Relaxed point defects in ZnSiAl4As6 (I-42d)

Each is one defect in a periodic cell, named by the atoms that it adds and removes. Nearby atoms may have rearranged, and its site needn't be the most stable one. Unless it was free, the lattice is the bulk crystal's, which may come from another functional.

One Si vacancy (Al32As48Si7Zn8, charge -3, atomic moments summing to 0.5 μB), relaxed in r2SCAN:
95
Lattice="0 11.3069 0 11.3069 5.6534 0 2.8267 -2.8267 -16.818" pbc="T T T"
Si 11.273 5.64 -16.813
Si 11.342 11.32 -16.812
Zn 2.899 2.876 -16.704
Zn 8.402 8.432 -16.701
As 4.406 4.325 -15.536
As 6.911 6.968 -15.535
As 12.664 7.033 -15.476
As 9.953 9.925 -15.474
As 12.737 12.689 -15.456
As 4.318 -1.417 -15.449
As 6.991 1.409 -15.444
As 9.888 4.275 -15.443
Al 2.837 -0.011 -14.092
Al 11.314 2.825 -14.056
Al 2.922 5.544 -14.125
Al 8.395 5.77 -14.115
Al 8.474 11.313 -14.088
Al 5.532 2.866 -14.039
Al 5.785 8.434 -14.045
Al 11.309 8.479 -14.009
As 4.19 1.371 -12.584
As 7.109 4.238 -12.645
As 12.77 4.229 -12.626
As 4.205 7.069 -12.647
As 9.863 7.052 -12.598
As 7.12 9.929 -12.585
As 12.762 9.908 -12.607
As 9.852 12.73 -12.629
Al 5.656 5.654 -11.265
Al 2.821 2.82 -11.18
Al 8.465 2.843 -11.193
Al 11.322 5.652 -11.225
Al 2.847 8.461 -11.192
Al 8.489 8.483 -11.179
Al 5.655 11.303 -11.196
Al 11.301 11.309 -11.23
As 7.029 1.446 -9.763
As 4.285 4.222 -9.785
As 9.937 4.215 -9.775
As 7.024 7.084 -9.782
As 12.689 7.084 -9.757
As 4.282 9.855 -9.757
As 9.934 9.873 -9.765
As 12.678 12.748 -9.775
Zn 2.829 -0.018 -8.399
Si 5.65 2.836 -8.417
Zn 2.833 5.657 -8.422
Zn 8.48 5.656 -8.419
Si 5.659 8.467 -8.406
Si 11.309 8.48 -8.413
Zn 8.479 11.306 -8.41
Si 11.306 14.135 -8.41
As 4.271 1.453 -7.061
As 1.388 4.208 -7.065
As 7.04 4.202 -7.054
As 9.916 7.113 -7.054
As 7.047 9.849 -7.051
As 9.912 12.763 -7.051
As 4.262 7.107 -7.043
As 1.386 9.844 -7.039
Al 2.828 2.831 -5.617
Al 8.47 2.827 -5.593
Al 5.656 5.652 -5.637
Al 11.299 5.659 -5.64
Al 2.827 8.477 -5.569
Al 8.484 8.484 -5.587
Al 5.652 11.305 -5.645
Al 11.307 11.31 -5.645
As 1.415 1.394 -4.229
As 4.239 4.263 -4.219
As 9.872 4.283 -4.214
As 1.403 7.012 -4.206
As 7.074 7.029 -4.205
As 9.889 9.947 -4.189
As 4.24 9.955 -4.209
As 7.069 12.671 -4.191
Al 5.641 2.823 -2.779
Al 5.592 8.435 -2.774
Al 11.316 8.482 -2.786
Al 11.363 14.204 -2.776
Al 2.872 5.68 -2.739
Al 8.478 5.657 -2.737
Al 2.757 11.277 -2.737
Al 8.481 11.312 -2.7
As 1.436 4.217 -1.357
As 4.12 7.174 -1.357
As 1.555 9.757 -1.354
As 4.209 12.739 -1.36
As 9.91 12.771 -1.351
As 7.076 4.213 -1.335
As 9.886 7.097 -1.337
As 7.054 9.852 -1.347
Zn 0.106 11.235 -0.061
Si 2.826 2.825 -0.002
Zn 5.562 5.718 -0.031

One interstitial As atom (Al32As49Si8Zn8, charge +1), relaxed in r2SCAN:
97
Lattice="0 11.3069 0 11.3069 5.6534 0 2.8267 -2.8267 -16.818" pbc="T T T"
Zn 2.92 2.786 -16.814
Zn 14.003 2.833 -16.794
Zn 8.474 3.876 -16.782
Si 5.511 5.841 -16.792
Si 11.371 5.763 -16.805
Zn 8.463 8.44 -16.807
Si 11.423 11.113 -16.74
As 4.3 4.288 -15.473
As 4.203 -1.5 -15.423
As 6.98 1.12 -15.448
As 6.997 7.08 -15.417
As 12.755 7.088 -15.432
As 9.966 9.801 -15.435
As 12.67 12.632 -15.43
As 10.115 4.463 -15.289
Al 5.703 2.855 -14.065
Al 2.838 -0.023 -14.048
Al 11.337 2.766 -13.968
Al 2.843 5.624 -14.02
Al 8.474 5.733 -13.988
Al 8.573 11.2 -14.013
Al 11.345 8.437 -13.945
Al 5.636 8.476 -13.949
As 4.254 1.407 -12.656
As 7.146 4.214 -12.625
As 12.78 4.217 -12.595
As 4.201 7.037 -12.579
As 7.119 9.877 -12.579
As 12.784 9.873 -12.578
As 9.858 12.691 -12.596
As 9.861 7.087 -12.537
Al 2.86 2.791 -11.161
Al 5.666 5.616 -11.216
Al 11.311 5.618 -11.191
Al 5.667 11.304 -11.2
Al 11.323 11.279 -11.185
Al 8.492 2.801 -11.141
Al 2.837 8.461 -11.135
Al 8.486 8.487 -11.102
As 4.297 4.192 -9.77
As 9.943 4.186 -9.75
As 7.029 7.052 -9.771
As 12.697 7.054 -9.768
As 4.29 9.859 -9.758
As 12.684 12.726 -9.756
As 7.039 1.417 -9.75
As 9.948 9.869 -9.727
Zn 2.825 -0.032 -8.388
Si 5.663 2.812 -8.409
Zn 2.83 5.62 -8.419
Zn 8.484 5.627 -8.41
Si 5.653 8.434 -8.421
Si 11.32 8.45 -8.403
Zn 8.484 11.288 -8.372
Si 11.31 14.101 -8.392
As 4.267 1.445 -7.072
As 1.399 4.174 -7.06
As 7.056 4.175 -7.053
As 4.266 7.066 -7.062
As 9.919 7.073 -7.056
As 7.053 9.779 -7.069
As 1.394 9.808 -7.036
As 9.93 12.736 -7.027
Al 5.655 5.615 -5.667
Al 11.303 5.619 -5.661
Al 5.65 11.256 -5.741
Al 2.826 2.801 -5.62
Al 2.819 8.41 -5.602
Al 8.481 8.426 -5.589
Al 11.327 11.276 -5.643
Al 8.476 14.103 -5.606
As 4.213 9.946 -4.282
As 7.078 12.568 -4.286
As 1.403 1.352 -4.226
As 4.262 4.232 -4.221
As 9.885 4.254 -4.197
As 1.455 6.941 -4.161
As 7.032 6.983 -4.167
As 9.905 9.888 -4.216
Al 5.616 2.643 -2.891
Al 5.659 8.579 -2.876
Al 11.309 8.446 -2.815
Al 2.776 11.247 -2.796
Al 8.498 11.268 -2.785
Al 11.316 14.085 -2.821
Al 2.916 5.568 -2.671
Al 8.488 5.641 -2.734
As 7.325 3.795 -1.505
As 3.99 7.471 -1.461
As 1.285 9.942 -1.368
As 7.092 9.874 -1.354
As 4.191 12.627 -1.385
As 9.948 12.649 -1.37
As 1.462 4.118 -1.333
As 9.829 7.134 -1.332
As 5.165 4.593 -0.752
Si 2.742 2.62 -0.015

One interstitial As atom (Al32As49Si8Zn8, charge +3), loosely relaxed in r2SCAN:
97
Lattice="0 11.3069 0 11.3069 5.6534 0 2.8267 -2.8267 -16.818" pbc="T T T"
Zn 14.129 2.848 -16.808
Zn 8.434 2.905 -16.792
Zn 8.489 8.433 -16.804
Zn 3.374 2.238 -16.594
As 13.041 9.575 -15.871
As 4.31 -1.398 -15.472
As 7.034 1.388 -15.473
As 9.95 4.289 -15.452
As 6.988 7.032 -15.455
As 9.882 9.961 -15.474
As 12.635 12.746 -15.474
As 4.327 4.318 -15.405
As 12.596 6.982 -15.386
Al 8.46 5.658 -14.072
Al 2.927 -0.038 -13.996
Al 11.283 2.855 -13.966
Al 2.761 5.736 -13.951
Al 5.655 8.487 -13.985
Al 8.457 11.337 -14.005
Al 5.692 2.726 -13.925
Al 11.209 8.552 -13.886
As 4.185 1.42 -12.551
As 7.092 4.258 -12.624
As 12.756 4.268 -12.612
As 4.197 7.104 -12.582
As 9.795 7.06 -12.588
As 7.101 9.897 -12.598
As 9.838 12.744 -12.591
As 12.74 9.914 -12.535
Al 5.64 5.66 -11.19
Al 11.296 5.674 -11.194
Al 5.662 11.298 -11.168
Al 11.267 11.344 -11.153
Al 2.813 2.837 -11.092
Al 8.462 2.846 -11.141
Al 2.821 8.516 -11.128
Al 8.45 8.491 -11.121
As 7.025 1.448 -9.757
As 9.926 4.237 -9.766
As 12.671 12.771 -9.76
As 4.281 4.231 -9.747
As 7.01 7.088 -9.748
As 12.664 7.088 -9.742
As 4.274 9.888 -9.737
As 9.918 9.869 -9.746
Zn 2.822 0.01 -8.379
Si 5.655 2.833 -8.4
Zn 2.82 5.676 -8.41
Zn 8.478 5.662 -8.401
Si 5.643 8.485 -8.396
Si 11.293 8.483 -8.394
Zn 8.475 11.319 -8.403
Si 11.294 14.148 -8.407
As 1.384 4.211 -7.068
As 7.054 4.197 -7.056
As 4.255 7.112 -7.054
As 1.38 9.85 -7.053
As 7.042 9.864 -7.061
As 9.914 12.768 -7.058
As 4.269 1.466 -7.047
As 9.906 7.111 -7.042
Al 11.299 5.642 -5.67
Al 5.659 5.655 -5.689
Al 5.655 11.308 -5.668
Al 11.304 11.314 -5.679
Al 2.814 2.835 -5.635
Al 2.821 8.481 -5.619
Al 8.47 8.493 -5.621
Al 8.483 14.129 -5.619
As 1.427 1.35 -4.238
As 4.243 4.28 -4.249
As 9.878 4.275 -4.198
As 1.408 7.014 -4.207
As 7.061 7.033 -4.236
As 4.235 9.936 -4.228
As 9.906 9.94 -4.21
As 7.083 12.679 -4.205
Al 5.634 2.823 -2.855
Al 11.285 8.419 -2.88
Al 5.641 8.477 -2.86
Al 11.369 14.181 -2.851
Al 2.88 5.68 -2.813
Al 8.461 5.676 -2.795
Al 8.436 11.234 -2.787
Al 2.843 11.307 -2.788
As 1.621 4.009 -1.501
As 6.96 4.319 -1.419
As 4.205 7.134 -1.376
As 9.881 7.089 -1.378
As 7.062 9.83 -1.365
As 1.414 9.899 -1.366
As 4.295 12.691 -1.383
As 9.703 12.922 -1.412
Si 8.446 8.435 -0.09
Si 2.836 8.54 -0.089
Si 2.94 2.724 -0.009
Si 8.287 14.32 -0.028

One interstitial As atom (Al32As49Si8Zn8, charge -1), relaxed in r2SCAN:
97
Lattice="0 11.3069 0 11.3069 5.6534 0 2.8267 -2.8267 -16.818" pbc="T T T"
Zn 2.828 2.823 -16.779
Zn 2.843 8.434 -16.806
As 12.623 6.902 -15.598
As 4.293 -1.395 -15.485
As 7.003 1.386 -15.489
As 9.918 4.211 -15.499
As 4.325 4.313 -15.5
As 7.068 7.045 -15.52
As 9.863 9.931 -15.533
As 12.671 12.665 -15.447
Al 11.099 8.29 -14.235
Al 2.832 0.01 -14.075
Al 8.448 5.608 -14.103
Al 5.735 8.517 -14.063
Al 8.473 11.329 -14.089
Al 5.617 2.806 -14.026
Al 11.311 2.821 -14.025
Al 2.829 5.651 -14.027
As 13.19 9.049 -13.531
As 4.287 7.141 -12.695
As 4.286 1.318 -12.577
As 7.07 4.236 -12.634
As 12.772 4.226 -12.635
As 9.806 6.996 -12.629
As 7.188 9.876 -12.637
As 9.789 12.779 -12.639
As 13.161 10.748 -11.765
Al 2.828 2.834 -11.253
Al 8.44 2.862 -11.164
Al 11.319 5.639 -11.244
Al 5.62 5.663 -11.245
Al 2.831 8.443 -11.194
Al 8.479 8.437 -11.178
Al 5.732 11.241 -11.213
Al 11.076 11.48 -11.03
As 7.062 1.414 -9.755
As 4.315 4.165 -9.775
As 9.917 4.252 -9.773
As 7.003 7.08 -9.777
As 12.678 7.115 -9.833
As 4.285 9.858 -9.781
As 9.861 9.835 -9.727
As 12.615 12.866 -9.671
Zn 2.835 0.034 -8.461
Zn 2.821 5.646 -8.481
Si 5.711 2.83 -8.409
Zn 8.472 5.68 -8.417
Si 5.641 8.474 -8.417
Si 11.318 8.478 -8.438
Zn 8.468 11.298 -8.365
Si 11.285 14.239 -8.341
As 4.284 1.46 -7.078
As 1.399 4.2 -7.09
As 4.25 7.091 -7.077
As 9.926 7.118 -7.067
As 7.087 4.193 -7.041
As 7.022 9.841 -7.041
As 1.406 9.931 -7.028
As 9.921 12.773 -7.045
Al 5.659 5.645 -5.688
Al 5.637 11.304 -5.666
Al 11.32 11.303 -5.681
Al 2.836 2.826 -5.64
Al 11.304 5.685 -5.642
Al 2.823 8.482 -5.629
Al 8.489 8.479 -5.622
Al 8.489 14.115 -5.591
As 1.422 1.392 -4.219
As 4.248 4.276 -4.236
As 9.919 4.253 -4.223
As 1.423 7.013 -4.228
As 7.09 6.998 -4.246
As 4.229 9.931 -4.226
As 9.905 9.936 -4.227
As 7.068 12.653 -4.212
Al 5.67 8.464 -2.875
Al 5.651 2.813 -2.835
Al 2.836 5.641 -2.782
Al 8.482 5.599 -2.803
Al 11.31 8.479 -2.819
Al 2.809 11.298 -2.781
Al 8.492 11.289 -2.766
Al 11.323 14.114 -2.81
As 1.429 4.209 -1.373
As 7.091 4.172 -1.384
As 9.895 7.019 -1.429
As 4.264 7.09 -1.428
As 1.457 9.829 -1.373
As 7.1 9.806 -1.413
As 9.88 12.742 -1.363
As 4.198 12.759 -1.407
Si 8.468 8.353 -0.107
Si 2.896 8.456 -0.057
Zn 5.647 11.29 -0.091
Si 2.816 2.821 -0.031
Zn 5.638 5.614 -0.034
Si 8.486 14.116 -0.015

One interstitial As atom (Al32As49Si8Zn8, charge -3), relaxed in r2SCAN:
97
Lattice="0 11.3069 0 11.3069 5.6534 0 2.8267 -2.8267 -16.818" pbc="T T T"
Zn 8.548 2.83 -16.812
Si 5.636 5.619 -16.791
Si 11.312 5.65 -16.79
Zn 8.442 8.443 -16.806
Zn 14.105 8.471 -16.796
Si 5.727 0.059 -16.747
As 4.284 -1.403 -15.57
As 7.12 1.444 -15.409
As 9.989 4.218 -15.432
As 4.228 4.265 -15.429
As 6.996 7.012 -15.423
As 12.669 7.031 -15.408
As 9.792 9.748 -15.268
As 11.564 11.54 -15.245
As 13.621 13.623 -14.96
Al 2.824 -0.118 -14.069
Al 11.405 2.671 -14.071
Al 8.486 5.604 -14.05
Al 2.679 5.726 -14.128
Al 5.641 2.823 -13.996
Al 5.521 8.456 -14.003
Al 8.435 11.235 -13.961
Al 11.246 8.406 -13.898
As 4.172 1.381 -12.617
As 7.115 4.208 -12.575
As 7.011 9.848 -12.551
As 12.773 9.858 -12.562
As 9.842 12.697 -12.551
As 12.698 4.269 -12.512
As 4.229 6.95 -12.509
As 9.814 6.976 -12.513
Al 5.604 -0.015 -11.191
Al 2.823 8.453 -11.186
Al 8.444 8.459 -11.151
Al 11.307 11.277 -11.196
Al 2.831 2.796 -11.142
Al 8.484 2.799 -11.127
Al 5.702 5.63 -11.139
Al 11.301 5.638 -11.111
As 9.922 9.845 -9.757
As 12.676 12.723 -9.75
As 7 1.419 -9.748
As 4.301 4.173 -9.732
As 9.918 4.189 -9.698
As 7.061 7.064 -9.695
As 12.677 7.086 -9.713
As 4.25 9.847 -9.74
Zn 2.818 -0.024 -8.382
Si 5.646 2.794 -8.373
Zn 2.828 5.631 -8.42
Si 5.658 8.473 -8.411
Si 11.301 8.471 -8.394
Zn 8.48 11.298 -8.422
Si 11.31 14.102 -8.387
Zn 8.489 5.622 -8.338
As 1.381 4.188 -7.054
As 4.261 7.105 -7.072
As 7.042 9.857 -7.065
As 4.25 1.431 -7.02
As 7.028 4.17 -7.015
As 9.932 7.093 -7.027
As 1.388 9.834 -7.031
As 9.913 12.737 -7.039
Al 5.626 5.649 -5.663
Al 11.314 11.288 -5.658
Al 2.799 2.813 -5.599
Al 11.315 5.638 -5.634
Al 2.86 8.48 -5.611
Al 8.481 8.486 -5.632
Al 5.656 11.287 -5.649
Al 8.493 14.121 -5.589
As 1.481 6.984 -4.278
As 7.032 7.068 -4.279
As 1.418 1.354 -4.182
As 4.209 4.271 -4.232
As 9.897 4.278 -4.214
As 4.243 9.945 -4.189
As 9.908 9.903 -4.232
As 7.076 12.646 -4.225
Al 5.634 2.805 -2.865
Al 11.37 14.066 -2.887
Al 8.434 5.71 -2.83
Al 5.65 8.473 -2.791
Al 11.334 8.493 -2.779
Al 8.479 11.252 -2.79
Al 2.832 5.646 -2.741
Al 2.843 11.32 -2.708
As 7.008 4.259 -1.538
As 9.939 12.667 -1.525
As 9.829 7.149 -1.42
As 1.477 9.779 -1.419
As 1.461 4.214 -1.332
As 4.23 7.086 -1.338
As 7.083 9.842 -1.347
As 4.248 12.785 -1.348
Si 9.044 14.694 -0.679
Zn 10.722 16.374 -0.51

One interstitial As atom (Al32As49Si8Zn8, charge +2, atomic moments summing to 0.6 μB), relaxed in r2SCAN:
97
Lattice="0 11.3069 0 11.3069 5.6534 0 2.8267 -2.8267 -16.818" pbc="T T T"
Zn 14.042 2.811 -16.801
Zn 8.517 3.865 -16.788
Si 11.397 5.746 -16.803
Si 5.547 5.791 -16.763
Zn 8.476 8.442 -16.812
Si 11.386 11.153 -16.729
As 4.294 4.27 -15.467
As 4.213 -1.504 -15.413
As 6.952 1.159 -15.412
As 7.022 7.064 -15.423
As 12.759 7.084 -15.428
As 9.957 9.811 -15.432
As 12.682 12.636 -15.435
As 10.134 4.441 -15.285
Al 2.837 -0.028 -14.038
Al 5.674 2.869 -14.013
Al 2.844 5.621 -14.014
Al 8.485 5.722 -13.974
Al 8.573 11.206 -14.005
Al 11.355 2.746 -13.945
Al 11.35 8.442 -13.945
Al 5.647 8.457 -13.947
As 4.246 1.393 -12.638
As 7.15 4.217 -12.609
As 12.781 4.213 -12.586
As 4.205 7.032 -12.578
As 7.118 9.872 -12.585
As 12.787 9.87 -12.576
As 9.861 12.687 -12.586
As 9.872 7.085 -12.541
Al 2.858 2.79 -11.151
Al 5.665 5.616 -11.2
Al 11.316 5.619 -11.184
Al 5.668 11.294 -11.193
Al 11.328 11.275 -11.177
Al 8.494 2.798 -11.13
Al 2.843 8.457 -11.129
Al 8.488 8.482 -11.105
As 7.039 1.409 -9.75
As 4.297 4.187 -9.76
As 7.031 7.055 -9.766
As 12.698 7.057 -9.762
As 4.29 9.857 -9.752
As 12.686 12.727 -9.752
As 9.946 4.188 -9.75
As 9.947 9.864 -9.73
Zn 2.825 -0.031 -8.389
Si 5.666 2.803 -8.408
Zn 2.831 5.622 -8.42
Zn 8.486 5.626 -8.41
Si 5.658 8.44 -8.418
Si 11.319 8.449 -8.405
Zn 8.483 11.285 -8.38
Si 11.311 14.103 -8.392
As 4.27 1.436 -7.068
As 1.401 4.173 -7.065
As 7.056 4.172 -7.056
As 4.262 7.075 -7.065
As 9.924 7.07 -7.06
As 7.052 9.793 -7.066
As 1.393 9.815 -7.037
As 9.925 12.736 -7.037
Al 5.655 5.622 -5.689
Al 11.301 5.621 -5.659
Al 5.655 11.261 -5.725
Al 11.315 11.269 -5.664
Al 2.819 2.79 -5.633
Al 2.821 8.422 -5.61
Al 8.494 8.44 -5.612
Al 8.484 14.111 -5.613
As 4.223 9.935 -4.259
As 7.098 12.577 -4.271
As 1.41 1.344 -4.222
As 4.259 4.234 -4.244
As 9.879 4.26 -4.187
As 1.426 6.96 -4.19
As 7.047 6.991 -4.204
As 9.905 9.894 -4.215
Al 5.621 2.655 -2.922
Al 5.706 8.562 -2.892
Al 2.841 5.547 -2.753
Al 8.49 5.679 -2.759
Al 11.311 8.445 -2.829
Al 2.794 11.258 -2.793
Al 8.504 11.264 -2.774
Al 11.311 14.096 -2.822
As 7.255 3.907 -1.472
As 4.002 7.39 -1.507
As 1.345 9.898 -1.366
As 4.201 12.658 -1.37
As 9.91 12.698 -1.369
As 1.436 4.134 -1.331
As 9.857 7.12 -1.338
As 7.105 9.855 -1.345
As 4.991 4.571 -0.808
Si 2.724 2.636 0
Zn 0.055 5.641 -0.001

One interstitial As atom (Al32As49Si8Zn8, charge -2, atomic moments summing to 0.5 μB), relaxed in r2SCAN:
97
Lattice="0 11.3069 0 11.3069 5.6534 0 2.8267 -2.8267 -16.818" pbc="T T T"
Si 5.645 -0.02 -16.77
Zn 8.513 2.784 -16.795
Si 5.65 5.633 -16.798
Si 11.31 5.641 -16.792
Zn 8.499 8.486 -16.786
Zn 14.099 8.49 -16.793
As 7.039 1.377 -15.413
As 9.982 4.2 -15.443
As 4.234 4.288 -15.439
As 7.031 7.029 -15.419
As 12.665 7.041 -15.408
As 4.256 -1.434 -15.347
As 11.611 11.583 -15.299
As 9.85 9.81 -15.206
As 13.67 13.669 -15.138
Al 2.713 5.769 -14.151
Al 11.447 2.695 -14.106
Al 2.783 -0.038 -13.979
Al 5.622 2.829 -13.998
Al 8.503 5.597 -14.045
Al 5.619 8.422 -13.907
Al 11.285 8.414 -13.858
Al 8.429 11.269 -13.926
As 4.177 1.415 -12.576
As 7.112 4.206 -12.587
As 12.804 9.891 -12.56
As 9.863 12.731 -12.567
As 12.695 4.246 -12.505
As 4.217 6.956 -12.502
As 9.827 6.978 -12.513
As 7.053 9.863 -12.503
Al 5.608 -0.005 -11.167
Al 2.824 8.455 -11.157
Al 11.304 11.285 -11.201
Al 2.83 2.825 -11.112
Al 8.489 2.807 -11.129
Al 5.693 5.617 -11.143
Al 11.295 5.623 -11.103
Al 8.471 8.45 -11.12
As 9.936 9.849 -9.751
As 7.009 1.429 -9.743
As 4.306 4.185 -9.712
As 9.907 4.193 -9.687
As 7.05 7.059 -9.705
As 12.678 7.082 -9.719
As 4.252 9.85 -9.736
As 12.67 12.721 -9.744
Zn 2.815 -0.025 -8.38
Si 5.649 2.796 -8.364
Zn 2.825 5.637 -8.411
Si 5.655 8.468 -8.411
Si 11.305 8.466 -8.395
Zn 8.484 11.3 -8.424
Si 11.305 14.104 -8.383
Zn 8.474 5.627 -8.333
As 1.383 4.182 -7.059
As 4.26 7.103 -7.072
As 7.045 9.852 -7.079
As 4.249 1.427 -7.025
As 7.025 4.172 -7.006
As 9.929 7.091 -7.034
As 1.385 9.83 -7.028
As 9.91 12.738 -7.039
Al 5.615 5.646 -5.658
Al 5.659 11.278 -5.664
Al 11.312 11.284 -5.671
Al 2.798 2.81 -5.608
Al 11.309 5.636 -5.641
Al 2.859 8.471 -5.613
Al 8.473 8.477 -5.643
Al 8.483 14.113 -5.587
As 1.483 6.965 -4.279
As 7.023 7.068 -4.28
As 9.897 9.902 -4.255
As 1.418 1.351 -4.192
As 4.193 4.266 -4.227
As 9.892 4.271 -4.221
As 4.252 9.934 -4.203
As 7.06 12.639 -4.221
Al 5.606 2.794 -2.871
Al 11.373 14.056 -2.909
Al 8.42 5.699 -2.843
Al 5.647 8.469 -2.787
Al 11.314 8.49 -2.818
Al 8.471 11.238 -2.807
Al 2.824 5.631 -2.725
Al 2.85 11.303 -2.743
As 6.984 4.249 -1.547
As 9.813 7.162 -1.451
As 1.496 9.77 -1.451
As 9.938 12.654 -1.549
As 1.423 4.187 -1.326
As 4.232 7.077 -1.328
As 7.083 9.845 -1.338
As 4.227 12.756 -1.335
Si 9.025 14.675 -0.743
Zn 10.697 16.349 -0.665

One interstitial Al atom (Al33As48Si8Zn8, charge +3), relaxed in r2SCAN:
97
Lattice="0 11.3069 0 11.3069 5.6534 0 2.8267 -2.8267 -16.818" pbc="T T T"
As 7.011 1.419 -15.501
As 4.314 4.219 -15.502
As 9.916 4.274 -15.508
As 12.713 7.017 -15.507
As 9.952 9.916 -15.492
As 12.677 12.683 -15.496
As 4.315 -1.373 -15.44
As 7.005 7.011 -15.441
Al 2.837 0.002 -14.068
Al 2.975 5.636 -14.09
Al 8.482 5.634 -14.07
Al 8.347 11.305 -14.088
Al 5.661 2.818 -14.004
Al 11.311 2.97 -14.027
Al 11.315 8.32 -14.029
Al 5.661 8.473 -14.009
Al 11.321 11.3 -13.992
As 4.195 1.418 -12.622
As 7.127 4.217 -12.623
As 12.796 4.248 -12.601
As 9.832 7.039 -12.602
As 4.215 7.068 -12.598
As 7.109 9.874 -12.597
As 12.773 9.869 -12.629
As 9.853 12.724 -12.629
Al 5.645 -0.003 -11.209
Al 5.677 5.638 -11.207
Al 11.314 5.644 -11.208
Al 2.904 2.756 -11.061
Al 8.421 2.883 -11.06
Al 2.844 8.476 -11.145
Al 8.479 8.466 -11.144
Al 11.313 11.298 -11.054
As 7.02 1.408 -9.751
As 9.964 4.208 -9.755
As 7.031 7.078 -9.767
As 12.667 7.081 -9.761
As 4.293 9.864 -9.767
As 4.298 4.232 -9.748
As 9.917 9.841 -9.733
As 12.708 12.757 -9.737
Zn 2.838 -0.014 -8.409
Si 5.659 2.821 -8.388
Zn 2.835 5.641 -8.373
Zn 8.484 5.644 -8.406
Si 5.659 8.469 -8.406
Si 11.314 8.467 -8.38
Zn 8.477 11.3 -8.374
Si 11.316 14.127 -8.375
As 4.26 1.446 -7.061
As 7.056 4.194 -7.057
As 4.271 7.106 -7.053
As 9.92 7.092 -7.055
As 7.044 9.835 -7.053
As 1.405 9.851 -7.052
As 1.397 4.186 -7.048
As 9.921 12.751 -7.05
Al 5.661 5.65 -5.665
Al 11.319 5.648 -5.662
Al 5.652 11.297 -5.671
Al 11.315 11.298 -5.659
Al 2.833 2.815 -5.602
Al 2.839 8.476 -5.605
Al 8.484 8.469 -5.611
Al 8.486 14.128 -5.61
As 1.425 1.356 -4.209
As 4.244 4.281 -4.224
As 9.902 4.278 -4.224
As 1.428 7.012 -4.221
As 7.073 7.018 -4.215
As 4.247 9.936 -4.212
As 9.901 9.923 -4.221
As 7.072 12.664 -4.229
Al 5.651 2.811 -2.861
Al 11.324 14.132 -2.858
Al 2.835 5.645 -2.777
Al 8.491 5.647 -2.795
Al 5.659 8.478 -2.837
Al 11.315 8.468 -2.838
Al 2.835 11.297 -2.767
Al 8.482 11.294 -2.799
As 1.443 4.18 -1.386
As 7.066 4.209 -1.407
As 4.225 7.109 -1.387
As 9.867 7.095 -1.376
As 1.441 9.827 -1.366
As 7.108 9.848 -1.374
As 9.909 12.729 -1.411
As 4.225 12.774 -1.369
Si 8.489 14.122 -0.169
Zn 0.135 0.115 -0.102
Zn 5.53 11.176 -0.105
Si 2.827 2.83 -0.021
Zn 0.025 5.631 -0.039
Zn 5.644 5.658 -0.04
Si 2.842 8.461 -0.024
Si 8.489 8.471 -0.029

One interstitial Si atom (Al32As48Si9Zn8, charge +4), loosely relaxed in r2SCAN:
97
Lattice="0 11.3069 0 11.3069 5.6534 0 2.8267 -2.8267 -16.818" pbc="T T T"
As 6.997 1.438 -15.501
As 4.308 4.214 -15.503
As 9.902 4.282 -15.51
As 12.711 7.018 -15.508
As 12.625 12.64 -15.461
As 4.322 -1.35 -15.42
As 6.991 7.008 -15.422
As 9.998 9.978 -15.449
Al 2.827 0.011 -14.059
Al 2.993 5.628 -14.082
Al 8.478 5.637 -14.062
Al 8.313 11.328 -14.082
Al 5.652 2.826 -13.995
Al 11.302 3.009 -14.023
Al 11.31 8.291 -14.02
Al 5.653 8.48 -13.999
Si 11.316 11.309 -13.97
As 12.735 9.889 -12.651
As 9.879 12.717 -12.653
As 4.184 1.431 -12.616
As 7.125 4.218 -12.617
As 12.795 4.256 -12.59
As 9.815 7.041 -12.588
As 4.206 7.072 -12.588
As 7.1 9.884 -12.588
Al 5.635 0.005 -11.197
Al 5.672 5.642 -11.198
Al 11.306 5.65 -11.205
Al 2.839 8.482 -11.133
Al 8.466 8.473 -11.133
Al 2.931 2.734 -11.006
Al 8.379 2.92 -11.003
Al 11.305 11.306 -11.022
As 7.026 7.08 -9.761
As 12.648 7.093 -9.754
As 4.287 9.868 -9.762
As 7.005 1.41 -9.73
As 4.296 4.248 -9.727
As 9.969 4.209 -9.747
As 9.904 9.843 -9.723
As 12.706 12.767 -9.723
Zn 2.838 -0.005 -8.405
Si 5.651 2.829 -8.364
Zn 8.477 5.648 -8.398
Si 5.656 8.474 -8.401
Si 11.3 8.476 -8.362
Zn 8.473 11.309 -8.357
Si 11.313 14.132 -8.356
Zn 2.824 5.647 -8.349
As 4.248 1.453 -7.05
As 1.388 4.189 -7.038
As 7.052 4.205 -7.046
As 4.265 7.119 -7.047
As 9.915 7.091 -7.044
As 7.036 9.841 -7.047
As 1.405 9.861 -7.047
As 9.918 12.755 -7.039
Al 5.653 5.662 -5.658
Al 11.319 5.651 -5.652
Al 5.644 11.304 -5.665
Al 2.824 2.821 -5.592
Al 8.481 2.827 -5.605
Al 2.837 8.486 -5.597
Al 8.475 8.472 -5.607
Al 11.308 11.299 -5.647
As 1.421 1.359 -4.196
As 4.237 4.288 -4.221
As 9.897 4.284 -4.222
As 1.425 7.017 -4.22
As 7.065 7.03 -4.207
As 4.239 9.946 -4.2
As 9.894 9.919 -4.213
As 7.065 12.67 -4.228
Al 5.642 2.815 -2.868
Al 11.322 14.14 -2.866
Al 2.83 5.651 -2.776
Al 8.485 5.655 -2.801
Al 5.65 8.488 -2.829
Al 11.311 8.469 -2.83
Al 2.83 11.303 -2.75
Al 8.476 11.3 -2.807
As 1.437 4.187 -1.384
As 7.051 4.223 -1.42
As 4.217 7.117 -1.384
As 9.852 7.095 -1.364
As 7.111 9.862 -1.364
As 9.913 12.728 -1.424
As 1.428 9.824 -1.348
As 4.23 12.785 -1.349
Si 8.484 14.13 -0.222
Zn 0.177 0.172 -0.122
Zn 5.492 11.14 -0.118
Si 2.82 2.845 -0.019
Zn 0.017 5.634 -0.042
Zn 5.636 5.665 -0.044
Si 2.838 8.46 -0.015
Si 8.481 8.477 -0.021
